Relaxed structures from a DFT study of B on Si's site next to a vacancy of C in SiC (P63mc); 4H polytype, on the hexagonal site of C and the quasi-cubic site of Si

They can include metastable forms, forms that only their symmetry keeps from distorting, and reference structures, such as a clean host or a free molecule. Many lattices were held, and may come from another functional. Learned potentials proposed many of the starting structures, and made any amorphous part.

A supercell with the defect (1 B, 79 C and 79 Si atoms, net moment 1 μB), relaxed in HSE06:
159
Lattice="-6.1558 10.6622 0 7.6948 -2.6655 -10.0772 -12.3116 -5.3311 0" pbc="T T T"
Si 0.082 -5.338 -10.064
Si 1.558 -2.655 -10.065
Si 4.605 -2.655 -10.07
Si -0.004 0 -10.075
Si -1.69 2.622 -10.054
Si 1.479 2.671 -10.076
Si -0.076 5.33 -10.066
Si -4.469 2.617 -10.048
B -3.075 5.757 -9.917
C -3.076 5.371 -8.323
C -6.154 -5.327 -8.191
C -3.068 -5.332 -8.191
C -7.698 -2.659 -8.189
C -4.616 -2.667 -8.189
C -1.536 -2.665 -8.187
C 1.537 -2.647 -8.178
C 4.618 -2.649 -8.185
C -9.235 0.003 -8.188
C -6.151 0.003 -8.188
C -3.077 -0.004 -8.186
C -0.007 0.009 -8.184
C 3.074 0.014 -8.186
C -10.767 2.667 -8.192
C -7.678 2.666 -8.192
C -4.599 2.668 -8.166
C -1.556 2.672 -8.17
C 1.526 2.674 -8.187
C -6.147 5.338 -8.183
C -0.004 5.338 -8.185
Si -4.613 -6.219 -7.567
Si -6.158 -3.551 -7.562
Si -3.075 -3.556 -7.56
Si 0.001 -3.548 -7.552
Si -7.694 -0.884 -7.557
Si -4.616 -0.89 -7.557
Si -1.541 -0.89 -7.552
Si 1.536 -0.873 -7.551
Si 4.614 -0.877 -7.56
Si -9.227 1.779 -7.564
Si -6.146 1.78 -7.556
Si -0.009 1.787 -7.555
Si 3.073 1.788 -7.555
Si -7.683 4.441 -7.564
Si 1.532 4.449 -7.558
Si -4.596 4.466 -7.593
Si -1.56 4.467 -7.595
Si -3.078 7.125 -7.566
Si 0 7.115 -7.562
Si -3.078 1.772 -7.533
C -7.7 -6.219 -5.67
C -6.156 -3.557 -5.666
C -3.077 -3.558 -5.665
C -9.23 -3.547 -5.655
C -10.776 -0.887 -5.663
C -7.692 -0.889 -5.659
C -4.617 -0.891 -5.662
C -1.541 -0.888 -5.654
C 1.539 -0.88 -5.656
C -12.314 1.778 -5.668
C -9.23 1.775 -5.668
C -6.152 1.773 -5.658
C -0.002 1.781 -5.658
C -10.771 4.436 -5.675
C -7.687 4.436 -5.672
C -1.555 4.45 -5.684
C -4.608 4.451 -5.682
C -6.162 7.114 -5.654
C -3.082 7.107 -5.67
C -3.079 1.768 -5.645
Si -6.154 -5.337 -5.057
Si -9.23 5.323 -5.058
Si -9.228 -5.324 -5.034
Si -10.771 -2.662 -5.035
Si -7.683 -2.662 -5.027
Si -4.615 -2.67 -5.046
Si -1.548 -2.662 -5.025
Si -9.232 -0.001 -5.04
Si -6.151 -0.004 -5.03
Si -3.08 -0.006 -5.024
Si -0.001 0.004 -5.032
Si -10.771 2.661 -5.049
Si -7.691 2.662 -5.043
Si -4.616 2.672 -5.044
Si -1.542 2.672 -5.043
Si -6.154 5.334 -5.045
Si -3.081 5.335 -5.041
Si -0.008 5.331 -5.05
Si -4.62 8.003 -5.038
Si -1.54 7.998 -5.047
C -4.614 -2.673 -3.163
C -12.316 -0.007 -3.156
C -13.853 2.659 -3.155
C -10.772 2.651 -3.16
C -7.693 2.655 -3.152
C -4.62 2.674 -3.151
C -12.315 5.306 -3.174
C -9.224 5.305 -3.177
C -9.218 -5.329 -3.141
C -10.763 -2.668 -3.145
C -7.667 -2.666 -3.127
C -9.228 -0.009 -3.149
C -6.146 -0.01 -3.135
C -3.084 -0.008 -3.131
C 0.002 0 -3.142
C -1.54 2.667 -3.15
C -6.167 5.335 -3.148
C -3.085 5.334 -3.149
C -7.718 8 -3.125
C -4.622 8 -3.147
Si -10.767 6.2 -2.591
Si -10.761 -4.446 -2.518
Si -7.662 -4.448 -2.512
Si -12.306 -1.782 -2.521
Si -9.214 -1.786 -2.514
Si -6.111 -1.787 -2.479
Si -3.117 -1.785 -2.477
Si -13.853 0.885 -2.523
Si -10.771 0.875 -2.526
Si -7.688 0.88 -2.521
Si -4.616 0.899 -2.515
Si -1.54 0.886 -2.52
Si -12.307 3.54 -2.529
Si -9.236 3.539 -2.53
Si -15.387 3.553 -2.52
Si -6.162 3.558 -2.521
Si -3.079 3.558 -2.521
Si -7.721 6.217 -2.515
Si -4.628 6.222 -2.52
Si -6.168 8.883 -2.514
C -10.737 -4.453 -0.621
C -12.298 -1.791 -0.624
C -9.182 -1.797 -0.618
C -6.013 -1.814 -0.558
C -13.855 0.887 -0.624
C -10.768 0.858 -0.626
C -7.688 0.878 -0.622
C -4.615 0.915 -0.618
C -1.535 0.879 -0.623
C -15.388 3.55 -0.624
C -12.293 3.528 -0.635
C -9.255 3.529 -0.636
C -6.171 3.564 -0.623
C -3.076 3.561 -0.623
C -13.729 6.208 -0.616
C -7.812 6.216 -0.618
C -4.652 6.222 -0.623
C -9.371 8.853 -0.557
C -6.195 8.875 -0.619
Si -10.745 -2.675 -0.003
Si -12.314 -0.014 -0.003
Si -9.222 -0.019 0
Si -10.773 2.628 -0.004
Si -13.85 2.663 -0.002
Si -4.623 2.685 0.001
Si -1.538 2.662 -0.003
Si -18.458 5.323 -0.003
Si -15.333 5.326 -0.001
Si -3.095 5.335 -0.002
Si -4.637 7.998 -0.002
